Relaxed structures from a DFT study of Ir(CH2CHCH) adsorbed on Al/Ir-terminated IrAl(110)

They can include metastable forms and reference structures, such as a clean host or a free molecule. Learned potentials proposed many of the starting structures, and made any amorphous part.

A slab (Al32C3H4Ir33), relaxed in rev-vdW-DF2 with the first 32 atoms held:
72
Lattice="10.4141 0 0 -3.4714 9.8185 0 0 0 25" pbc="T T F"
Ir 0.868 1.227 6
Al 3.471 1.227 6
Ir 6.075 1.227 6
Al 8.678 1.227 6
Al 0 3.682 6
Ir 2.603 3.682 6
Al 5.207 3.682 6
Ir 7.81 3.682 6
Ir -0.868 6.136 6
Al 1.736 6.136 6
Ir 4.339 6.136 6
Al 6.943 6.136 6
Al -1.736 8.591 6
Ir 0.868 8.591 6
Al 3.471 8.591 6
Ir 6.075 8.591 6
Al 0 0 8.126
Ir 2.603 0 8.126
Al 5.207 0 8.126
Ir 7.81 0 8.126
Ir -0.868 2.455 8.126
Al 1.736 2.455 8.126
Ir 4.339 2.455 8.126
Al 6.943 2.455 8.126
Al -1.736 4.909 8.126
Ir 0.868 4.909 8.126
Al 3.471 4.909 8.126
Ir 6.075 4.909 8.126
Ir -2.603 7.364 8.126
Al 0 7.364 8.126
Ir 2.603 7.364 8.126
Al 5.207 7.364 8.126
Ir 0.899 1.227 10.192
Ir 6.096 1.215 10.2
Al 0.003 3.695 10.241
Ir 2.613 3.677 10.193
Al 5.209 3.663 10.238
Ir 7.815 3.671 10.195
Ir 4.337 6.129 10.2
Ir -0.906 6.16 10.224
Ir 0.854 8.616 10.21
Ir 6.119 8.558 10.214
Al 3.494 1.231 10.297
Al 8.674 1.203 10.325
Al 1.722 6.137 10.266
Al 6.924 6.102 10.296
Al -1.712 8.606 10.316
Al 3.486 8.592 10.292
Ir -0.818 2.532 12.264
Ir 4.387 2.472 12.275
Ir 6.05 4.801 12.268
Ir 0.859 4.885 12.267
Ir 2.58 7.334 12.27
Al 0.104 0.192 12.372
Ir -2.565 7.334 12.386
Ir 4.346 9.749 12.366
Ir -0.811 9.771 12.415
Al 5.259 0.01 12.489
Al 6.999 2.385 12.532
Al 1.803 2.469 12.489
Al 3.437 4.881 12.537
Al 8.659 4.906 12.499
Al 5.128 7.19 12.501
Al 0.021 7.315 12.497
Ir 6.185 8.697 14.077
C -2.549 7.458 14.454
C -1.294 9.754 14.546
H 1.858 0.92 14.926
H -0.308 9.575 15.014
H 7.658 6.576 15.069
C -2.243 8.699 15.06
H -2.365 8.737 16.157

A slab (Al32C3H4Ir33), relaxed in rev-vdW-DF2 with the first 32 atoms held:
72
Lattice="10.4141 0 0 -3.4714 9.8185 0 0 0 25" pbc="T T F"
Ir 0.868 1.227 6
Al 3.471 1.227 6
Ir 6.075 1.227 6
Al 8.678 1.227 6
Al 0 3.682 6
Ir 2.603 3.682 6
Al 5.207 3.682 6
Ir 7.81 3.682 6
Ir -0.868 6.136 6
Al 1.736 6.136 6
Ir 4.339 6.136 6
Al 6.943 6.136 6
Al -1.736 8.591 6
Ir 0.868 8.591 6
Al 3.471 8.591 6
Ir 6.075 8.591 6
Al 0 0 8.126
Ir 2.603 0 8.126
Al 5.207 0 8.126
Ir 7.81 0 8.126
Ir -0.868 2.455 8.126
Al 1.736 2.455 8.126
Ir 4.339 2.455 8.126
Al 6.943 2.455 8.126
Al -1.736 4.909 8.126
Ir 0.868 4.909 8.126
Al 3.471 4.909 8.126
Ir 6.075 4.909 8.126
Ir -2.603 7.364 8.126
Al 0 7.364 8.126
Ir 2.603 7.364 8.126
Al 5.207 7.364 8.126
Ir 6.066 1.231 10.198
Ir 0.825 1.258 10.222
Ir 7.859 3.646 10.225
Ir 2.609 3.693 10.198
Ir -0.874 6.143 10.197
Ir 4.337 6.139 10.193
Al 1.737 6.167 10.243
Ir 0.833 8.615 10.203
Al 3.442 8.581 10.245
Ir 6.063 8.581 10.194
Al 3.457 1.237 10.301
Al 8.661 1.2 10.3
Al 0.019 3.706 10.303
Al 5.224 3.689 10.258
Al 6.942 6.119 10.258
Al -1.745 8.608 10.312
Ir 4.394 2.504 12.275
Ir 6.085 4.902 12.265
Ir 0.904 5.022 12.26
Ir 7.782 7.301 12.276
Ir 2.576 7.383 12.27
Ir 4.236 9.76 12.264
Ir 2.552 0.065 12.355
Ir -0.852 2.478 12.413
Al 5.122 0.003 12.527
Al 6.971 2.453 12.503
Al 1.871 2.655 12.496
Al -1.728 4.902 12.484
Al 5.159 7.309 12.55
Al -0.032 7.446 12.523
Al 6.777 9.623 12.451
Al 3.506 4.967 12.551
Ir 0.934 1.084 14.134
C -0.568 2.585 14.446
H -0.157 3.497 14.896
H 8.77 0.759 15.142
C 9.592 1.459 15.314
C 0.255 1.169 16.202
H 0.259 0.223 16.749
H 0.819 1.987 16.662

A slab (Al32C3H4Ir33), relaxed in rev-vdW-DF2 with the first 32 atoms held:
72
Lattice="10.4141 0 0 -3.4714 9.8185 0 0 0 25" pbc="T T F"
Ir 0.868 1.227 6
Al 3.471 1.227 6
Ir 6.075 1.227 6
Al 8.678 1.227 6
Al 0 3.682 6
Ir 2.603 3.682 6
Al 5.207 3.682 6
Ir 7.81 3.682 6
Ir -0.868 6.136 6
Al 1.736 6.136 6
Ir 4.339 6.136 6
Al 6.943 6.136 6
Al -1.736 8.591 6
Ir 0.868 8.591 6
Al 3.471 8.591 6
Ir 6.075 8.591 6
Al 0 0 8.126
Ir 2.603 0 8.126
Al 5.207 0 8.126
Ir 7.81 0 8.126
Ir -0.868 2.455 8.126
Al 1.736 2.455 8.126
Ir 4.339 2.455 8.126
Al 6.943 2.455 8.126
Al -1.736 4.909 8.126
Ir 0.868 4.909 8.126
Al 3.471 4.909 8.126
Ir 6.075 4.909 8.126
Ir -2.603 7.364 8.126
Al 0 7.364 8.126
Ir 2.603 7.364 8.126
Al 5.207 7.364 8.126
Ir 6.07 1.219 10.192
Ir 0.819 1.264 10.235
Ir 2.609 3.676 10.2
Ir 7.848 3.657 10.222
Ir -0.856 6.148 10.185
Al 1.764 6.147 10.245
Ir 4.371 6.113 10.208
Ir 0.869 8.59 10.19
Al 3.467 8.562 10.241
Ir 6.081 8.586 10.197
Al 3.457 1.224 10.261
Al 8.666 1.213 10.312
Al 0.014 3.699 10.298
Al 5.219 3.679 10.307
Al 6.942 6.119 10.321
Al -1.738 8.605 10.265
Ir 2.603 0.008 12.267
Ir 4.284 2.413 12.282
Ir 0.968 4.957 12.259
Ir 2.625 7.349 12.272
Ir -2.581 7.419 12.285
Ir 4.299 9.705 12.252
Al 6.824 2.272 12.446
Ir 6.102 4.864 12.391
Al -1.577 5.079 12.381
Ir 9.525 2.411 12.464
Al 1.704 2.453 12.52
Al 3.539 4.909 12.538
Al 5.229 7.299 12.532
Al 0.045 7.418 12.536
Al 6.943 9.812 12.483
Al 1.706 9.768 12.553
Ir 7.76 3.881 14.101
C 9.047 2.158 14.482
H 8.618 1.182 14.737
H -0.086 4.65 14.676
C -0.916 4.4 15.352
C 9.167 3.044 15.588
H -1.106 5.136 16.139
H 8.777 2.722 16.56

A slab (Al32C3H4Ir33), relaxed in rev-vdW-DF2 with the first 32 atoms held:
72
Lattice="10.4141 0 0 -3.4714 9.8185 0 0 0 25" pbc="T T F"
Ir 0.868 1.227 6
Al 3.471 1.227 6
Ir 6.075 1.227 6
Al 8.678 1.227 6
Al 0 3.682 6
Ir 2.603 3.682 6
Al 5.207 3.682 6
Ir 7.81 3.682 6
Ir -0.868 6.136 6
Al 1.736 6.136 6
Ir 4.339 6.136 6
Al 6.943 6.136 6
Al -1.736 8.591 6
Ir 0.868 8.591 6
Al 3.471 8.591 6
Ir 6.075 8.591 6
Al 0 0 8.126
Ir 2.603 0 8.126
Al 5.207 0 8.126
Ir 7.81 0 8.126
Ir -0.868 2.455 8.126
Al 1.736 2.455 8.126
Ir 4.339 2.455 8.126
Al 6.943 2.455 8.126
Al -1.736 4.909 8.126
Ir 0.868 4.909 8.126
Al 3.471 4.909 8.126
Ir 6.075 4.909 8.126
Ir -2.603 7.364 8.126
Al 0 7.364 8.126
Ir 2.603 7.364 8.126
Al 5.207 7.364 8.126
Ir 0.914 1.217 10.211
Ir 6.097 1.205 10.211
Al 0.005 3.699 10.243
Ir 2.613 3.679 10.192
Al 5.213 3.662 10.242
Ir 7.816 3.675 10.191
Ir 4.337 6.126 10.19
Ir -0.912 6.159 10.225
Ir 0.838 8.62 10.232
Ir 6.112 8.568 10.214
Al 3.497 1.232 10.296
Al 8.687 1.223 10.279
Al 1.729 6.139 10.271
Al 6.924 6.102 10.284
Al -1.724 8.602 10.313
Al 3.486 8.592 10.31
Ir 7.85 0.022 12.349
Ir -0.83 2.512 12.25
Ir 4.391 2.473 12.274
Ir 6.073 4.801 12.272
Ir 0.866 4.888 12.27
Ir 2.595 7.339 12.285
Al 0.036 0.143 12.368
Al 5.118 7.141 12.433
Al 0.056 7.304 12.437
Ir -2.558 7.358 12.392
Al 5.281 0.009 12.507
Al 1.785 2.486 12.453
Al 8.669 4.904 12.524
Ir -0.812 9.785 12.472
Al 6.989 2.412 12.556
Al 3.442 4.875 12.567
Ir 6.013 8.577 14.086
C -2.478 8.062 14.387
C -1.286 8.919 14.516
C 2.152 0.528 14.559
H 1.179 1.005 14.731
H 2.995 1.047 15.02
H -0.41 8.424 14.961
H -2.534 7.252 15.145

A slab (Al32C3H4Ir33), relaxed in rev-vdW-DF2 with the first 32 atoms held:
72
Lattice="10.4141 0 0 -3.4714 9.8185 0 0 0 25" pbc="T T F"
Ir 0.868 1.227 6
Al 3.471 1.227 6
Ir 6.075 1.227 6
Al 8.678 1.227 6
Al 0 3.682 6
Ir 2.603 3.682 6
Al 5.207 3.682 6
Ir 7.81 3.682 6
Ir -0.868 6.136 6
Al 1.736 6.136 6
Ir 4.339 6.136 6
Al 6.943 6.136 6
Al -1.736 8.591 6
Ir 0.868 8.591 6
Al 3.471 8.591 6
Ir 6.075 8.591 6
Al 0 0 8.126
Ir 2.603 0 8.126
Al 5.207 0 8.126
Ir 7.81 0 8.126
Ir -0.868 2.455 8.126
Al 1.736 2.455 8.126
Ir 4.339 2.455 8.126
Al 6.943 2.455 8.126
Al -1.736 4.909 8.126
Ir 0.868 4.909 8.126
Al 3.471 4.909 8.126
Ir 6.075 4.909 8.126
Ir -2.603 7.364 8.126
Al 0 7.364 8.126
Ir 2.603 7.364 8.126
Al 5.207 7.364 8.126
Ir 0.86 1.232 10.195
Al 3.469 1.21 10.234
Ir 6.079 1.234 10.192
Al 8.68 1.249 10.248
Ir 2.563 3.681 10.184
Ir 7.794 3.702 10.22
Ir -0.843 6.105 10.228
Ir 4.327 6.138 10.204
Ir 0.887 8.584 10.204
Ir 6.074 8.595 10.199
Al -0.013 3.689 10.32
Al 5.221 3.687 10.307
Al 1.728 6.148 10.305
Al 6.939 6.142 10.293
Al -1.729 8.589 10.271
Al 3.485 8.611 10.289
Ir 2.617 0.019 12.27
Ir 7.844 0.097 12.272
Ir 4.301 2.356 12.25
Ir 9.512 2.445 12.292
Al 3.427 4.691 12.295
Ir -2.592 7.39 12.276
Ir 2.611 7.426 12.29
Ir 6.054 4.993 12.352
Al 0.035 0.021 12.542
Al 1.671 2.419 12.463
Al 6.891 2.525 12.522
Al 8.658 4.914 12.527
Ir 0.872 5.023 12.469
Al -0.019 7.42 12.477
Al 1.768 9.81 12.51
Al 5.278 7.545 12.56
Ir 4.164 5.984 14.104
C 1.911 5.045 14.259
H 2.228 4.094 14.72
H 1.714 7.124 14.979
C 2.22 6.165 15.108
C 3.292 6.043 16.048
H 3.508 5.067 16.503
H 3.552 6.908 16.663
